Relaxed surfaces of InTa7O19 (P-6c2)

Miller indices refer to the conventional cell with roughly a = 6.3 Å, c = 20.2 Å. A slab's termination, or an adsorbate's site, needn't be the most stable one. Unless it was free, the lattice is the bulk crystal's, which may come from another functional.

A (10-10) slab (4 In, 76 O and 28 Ta atoms), relaxed in r2SCAN with the first 38 atoms held:
108
Lattice="6.1899 0 0 0 20.0108 0 0 0 24.4776" pbc="T T F"
O 3.857 3.06 10.178
O 3.857 6.945 10.178
O 2.333 13.065 10.178
O 2.333 16.951 10.178
O 5.663 1.106 11.309
O 5.663 8.9 11.309
O 0.527 11.111 11.309
O 0.527 18.905 11.309
O 1.575 3.06 11.491
Ta 5.327 3.119 11.499
O 1.575 6.945 11.491
Ta 5.327 6.887 11.499
Ta 0.863 13.124 11.499
O 4.615 13.065 11.491
Ta 0.863 16.892 11.499
O 4.615 16.951 11.491
O 5.564 5.003 11.667
O 0.626 15.008 11.667
O 3.853 3.06 12.811
O 3.853 6.945 12.811
O 2.337 13.065 12.811
O 2.337 16.951 12.811
In 0 0 13.28
O 0 2.74 13.28
O 0 7.265 13.28
In 0 10.005 13.28
O 0 12.746 13.28
O 0 17.271 13.28
Ta 1.974 3.119 13.424
Ta 1.974 6.887 13.424
Ta 4.215 13.124 13.424
Ta 4.215 16.892 13.424
O 1.71 5.003 13.545
O 4.48 15.008 13.545
O 1.971 1.106 13.809
O 1.971 8.9 13.809
O 4.219 11.111 13.809
O 4.219 18.905 13.809
O 5.811 2.811 6.611
O 5.811 7.195 6.611
O 0.379 12.816 6.611
O 0.379 17.2 6.611
O 2.914 2.581 7.875
O 2.914 7.424 7.875
O 3.276 12.587 7.875
O 3.276 17.43 7.875
Ta 4.861 3.107 8.017
O 4.617 5.003 7.999
Ta 4.861 6.899 8.017
Ta 1.329 13.112 8.017
O 1.573 15.008 7.999
Ta 1.329 16.904 8.017
O 4.975 0.996 8.549
O 4.975 9.01 8.549
O 1.215 11.001 8.549
O 1.215 19.015 8.549
In 3.095 0 8.557
In 3.095 10.005 8.557
O 1.99 5.003 9.216
O 4.2 15.008 9.216
Ta 2.032 3.122 9.513
O 0.013 3.197 9.544
O 0.013 6.809 9.544
Ta 2.032 6.883 9.513
Ta 4.158 13.128 9.513
O 6.177 13.202 9.544
O 6.177 16.814 9.544
Ta 4.158 16.888 9.513
Ta 0 0 9.728
O 1.664 1.128 9.663
O 1.664 8.877 9.663
Ta 0 10.005 9.728
O 4.526 11.134 9.663
O 4.526 18.883 9.663
O 5.264 5.003 14.698
O 0.926 15.008 14.698
O 4.738 1.158 14.829
O 4.738 8.847 14.829
O 1.452 11.163 14.829
O 1.452 18.853 14.829
Ta 5.226 3.124 15.018
O 3.172 3.528 15.018
O 3.172 6.477 15.018
Ta 5.226 6.882 15.018
Ta 0.964 13.129 15.018
O 3.018 13.533 15.018
O 3.018 16.483 15.018
Ta 0.964 16.887 15.018
Ta 3.095 0 15.16
Ta 3.095 10.005 15.16
O 0.819 3.11 15.716
O 0.819 6.896 15.716
O 5.371 13.115 15.716
O 5.371 16.901 15.716
O 2.561 1.257 16.572
O 2.561 8.748 16.572
O 3.629 11.263 16.572
O 3.629 18.753 16.572
Ta 2.624 3.188 16.742
Ta 2.624 6.818 16.742
Ta 3.566 13.193 16.742
Ta 3.566 16.823 16.742
O 4.497 3.137 16.935
O 4.497 6.868 16.935
O 1.693 13.143 16.935
O 1.693 16.874 16.935
O 2.279 5.003 17.47
O 3.91 15.008 17.47

A (10-12) slab (6 In, 114 O and 42 Ta atoms), relaxed in r2SCAN with the first 74 atoms held:
162
Lattice="6.1899 0 0 0 22.7019 0 0 0 29.5897" pbc="T T F"
O 2.568 6.244 11.724
O 0.527 17.595 11.724
O 4.805 1.753 11.854
O 4.48 13.104 11.854
O 0.758 3.812 12.124
O 2.337 15.163 12.124
Ta 1.111 10.795 12.175
Ta 1.983 22.146 12.175
O 3.095 10.837 12.366
O 0 22.188 12.366
Ta 5.069 3.471 12.637
Ta 4.215 14.822 12.637
O 3.095 3.872 12.689
O 5.428 10.45 12.694
O 0 15.223 12.689
O 3.857 21.801 12.694
O 2.011 1.241 12.81
O 3.622 8.193 12.768
O 1.084 12.592 12.81
O 5.663 19.544 12.768
O 5.066 5.063 13.928
O 1.52 9.83 13.852
Ta 3.958 9.878 13.886
O 4.219 16.414 13.928
O 1.575 21.181 13.852
Ta 5.327 21.229 13.886
O 0 2.583 14.026
Ta 1.983 2.765 13.955
In 3.095 6.288 13.984
O 3.095 13.933 14.026
Ta 1.111 14.116 13.955
In 0 17.639 13.984
O 3.857 2.524 14.529
O 5.428 13.875 14.529
O 1.651 4.632 14.733
O 1.444 15.983 14.733
O 5.564 0.108 14.924
O 3.721 11.459 14.924
O 1.124 7.013 14.972
O 5.432 9.207 15.015
O 1.971 18.364 14.972
O 3.853 20.558 15.015
O 3.095 8.703 15.278
O 0 20.054 15.278
Ta 0 5.444 15.559
Ta 1.12 8.969 15.583
Ta 3.095 16.795 15.559
Ta 1.974 20.32 15.583
Ta 5.327 1.849 15.665
O 1.575 1.904 15.687
Ta 3.958 13.2 15.665
O 1.52 13.255 15.687
O 4.539 6.581 15.777
O 4.746 17.932 15.777
O 5.663 3.713 16.449
O 3.622 15.064 16.449
O 1.385 10.573 16.579
O 1.71 21.924 16.579
O 3.853 1.281 16.849
O 5.432 12.632 16.849
Ta 4.206 8.263 16.9
Ta 5.078 19.614 16.9
O 0 8.305 17.092
O 3.095 19.656 17.092
Ta 1.974 0.94 17.362
O 0 1.341 17.415
O 2.333 7.918 17.42
Ta 1.12 12.291 17.362
O 3.095 12.692 17.415
O 0.762 19.269 17.42
O 0.527 5.662 17.493
O 4.179 10.06 17.535
O 2.568 17.013 17.493
O 5.106 21.411 17.535
O 3.347 1.503 7.339
O 5.938 12.854 7.339
O 0.541 1.234 7.589
O 2.554 12.584 7.589
Ta 5.046 2.101 7.809
O 5.215 3.981 7.834
Ta 4.239 13.452 7.809
O 4.07 15.332 7.834
O 0.603 10.407 8.307
O 2.492 21.758 8.307
Ta 2.033 0.779 8.808
Ta 1.062 12.13 8.808
O 3.102 5.131 9.193
O 6.183 16.482 9.193
Ta 5.012 5.22 9.349
O 1.913 7.725 9.304
Ta 4.272 16.571 9.349
O 1.182 19.075 9.304
O 4.853 1.533 9.47
O 4.431 12.884 9.47
In 0.089 8.821 9.585
In 3.006 20.172 9.585
O 4.855 7.128 9.718
O 4.43 18.479 9.718
O 2.219 2.584 9.874
O 0.638 5.025 9.876
O 0.876 13.935 9.874
O 2.457 16.376 9.876
O 0.665 0.237 10.14
O 2.43 11.588 10.14
O 4.295 9.495 10.321
O 4.99 20.846 10.321
O 3.093 0.03 10.533
O 0.002 11.381 10.533
Ta 2.213 4.264 10.734
Ta 3.044 7.864 10.736
Ta 0.882 15.615 10.734
Ta 0.051 19.215 10.736
Ta 5.043 0.109 10.916
O 4.56 4.29 10.912
Ta 4.242 11.46 10.916
O 4.725 15.641 10.912
O 1.461 9.088 11.252
O 1.634 20.439 11.252
O 2.084 2.682 18.389
O 1.011 14.032 18.389
Ta 5.009 0.303 18.588
Ta 4.276 11.654 18.588
In 0.047 3.821 18.732
Ta 0.814 7.316 18.671
O 4.663 7.429 18.675
In 3.048 15.172 18.732
Ta 2.281 18.667 18.671
O 4.622 18.779 18.675
O 3.064 0.107 18.894
O 0.031 11.458 18.894
O 4.708 2.245 19.321
O 4.576 13.596 19.321
O 0.67 0.119 19.42
O 2.425 11.47 19.42
O 2.349 6.571 19.596
O 0.746 17.922 19.596
O 0.836 8.958 19.827
O 2.259 20.309 19.827
O 5.994 5.879 19.895
O 3.291 17.23 19.895
O 4.441 10.161 19.994
O 4.843 21.512 19.994
Ta 2.821 2.832 20.17
Ta 4.133 6.337 20.206
Ta 0.274 14.183 20.17
Ta 5.152 17.688 20.206
O 1.163 3.527 20.51
O 1.932 14.878 20.51
O 3.789 4.482 20.591
Ta 1.058 10.744 20.617
O 5.495 15.833 20.591
Ta 2.037 22.095 20.617
O 2.638 1.209 21.16
O 0.457 12.56 21.16
O 4.198 7.634 21.609
Ta 4.254 9.549 21.637
O 5.086 18.985 21.609
Ta 5.031 20.9 21.637
O 2.533 10.342 21.875
O 0.562 21.693 21.875
O 5.897 10.18 22.183
O 3.387 21.531 22.183

A (10-11) slab (4 In, 76 O and 28 Ta atoms), relaxed in r2SCAN with the first 43 atoms held:
108
Lattice="6.1899 0 0 3.0949 20.7164 0 0 0 25.8543" pbc="T T F"
O 3.095 10.924 10.948
Ta 1.983 4.841 11.014
O 7.314 9.209 11.036
O 6.19 4.68 11.125
Ta 7.31 11.253 11.184
O 8.757 19.52 11.21
O 1.651 6.836 11.346
O 3.857 4.737 11.629
O 5.432 15.108 11.582
O 7.574 13.041 11.788
O 1.575 0.645 11.892
Ta 5.327 0.699 11.914
O 4.539 8.972 11.918
Ta 6.19 7.815 11.965
O 3.095 15.295 12.119
Ta 7.31 14.893 12.159
O 5.564 2.476 12.564
Ta 4.206 10.866 12.628
O 6.19 10.951 12.805
O 4.179 12.761 12.836
In 3.095 17.942 12.828
Ta 5.327 4.339 12.889
O 1.575 4.397 12.897
O 7.314 16.737 13.053
O 3.853 0.303 13.166
O 5.663 6.332 13.226
O 2.333 10.649 13.212
O 3.095 20.589 13.537
Ta 4.206 14.506 13.603
O 5.066 18.873 13.625
O 6.19 14.344 13.714
Ta 1.974 0.201 13.773
O 6.717 8.469 13.799
O 4.539 16.501 13.935
O 3.853 4.056 14.171
O 2.333 14.402 14.218
O 1.71 1.99 14.377
O 4.615 10.309 14.481
Ta 7.053 10.364 14.503
O 7.841 18.637 14.507
Ta 6.19 17.48 14.554
Ta 1.974 3.841 14.748
O 6.19 4.244 14.708
O 5.752 1.564 7.093
O 7.145 14.178 7.314
O 2.822 11.655 7.454
Ta 7.307 12.357 7.724
O 5.62 11.479 7.792
O 4.357 18.392 7.913
O 2.92 0.946 8.321
O 5.9 5.777 8.34
In 6.17 19.318 8.316
O 3.087 15.562 8.372
Ta 7.375 15.737 8.532
O 7.541 17.637 8.486
Ta 4.867 1.504 8.572
O 8.095 20.057 8.657
O 4.615 3.334 9.039
O 3.706 9.502 8.983
Ta 4.107 11.305 9.061
O 5.546 15.656 9.08
Ta 3.211 18.748 9.358
O 2.97 5.749 9.503
O 7.545 12.266 9.487
Ta 4.869 5.158 9.587
O 3.936 13.314 9.705
O 4.764 19.91 9.8
O 6.212 1.282 10.041
Ta 2.019 1.206 10.07
Ta 3.968 15.159 10.081
O 1.983 3.12 10.176
O 7.815 15.23 10.286
In 3.151 8.082 10.412
O 5.496 11.209 10.474
O 5.066 7.012 10.625
O 3.536 17.25 10.551
O 3.836 1.051 10.732
O 6.853 12.104 15.303
Ta 8.315 20.562 15.297
O 3.17 0.197 15.406
O 2.137 5.715 15.438
In 6.227 7.013 15.42
O 5.265 1.726 15.521
Ta 7.046 14.086 15.467
O 2.326 9.772 15.613
O 4.795 13.917 15.627
O 6.664 15.941 15.682
O 3.918 20.35 15.956
O 5.95 9.145 16.097
O 3.169 3.08 16.195
Ta 5.199 3.527 16.283
Ta 4.114 9.698 16.267
O 5.656 18.347 16.289
O 4.696 5.457 16.472
O 0.845 3.381 16.942
O 2.084 13.834 16.944
Ta 5.722 20.115 16.979
Ta 2.779 6.298 17.143
O 3.734 7.982 17.112
Ta 3.867 13.201 17.139
O 7.597 20.036 17.139
O 1.098 6.993 17.266
O 4.112 11.286 17.289
Ta 2.621 2.937 17.957
O 2.292 1.028 18.15
O 4.497 2.977 18.13
O 2.605 4.859 18.424
O 4.61 13.91 18.518
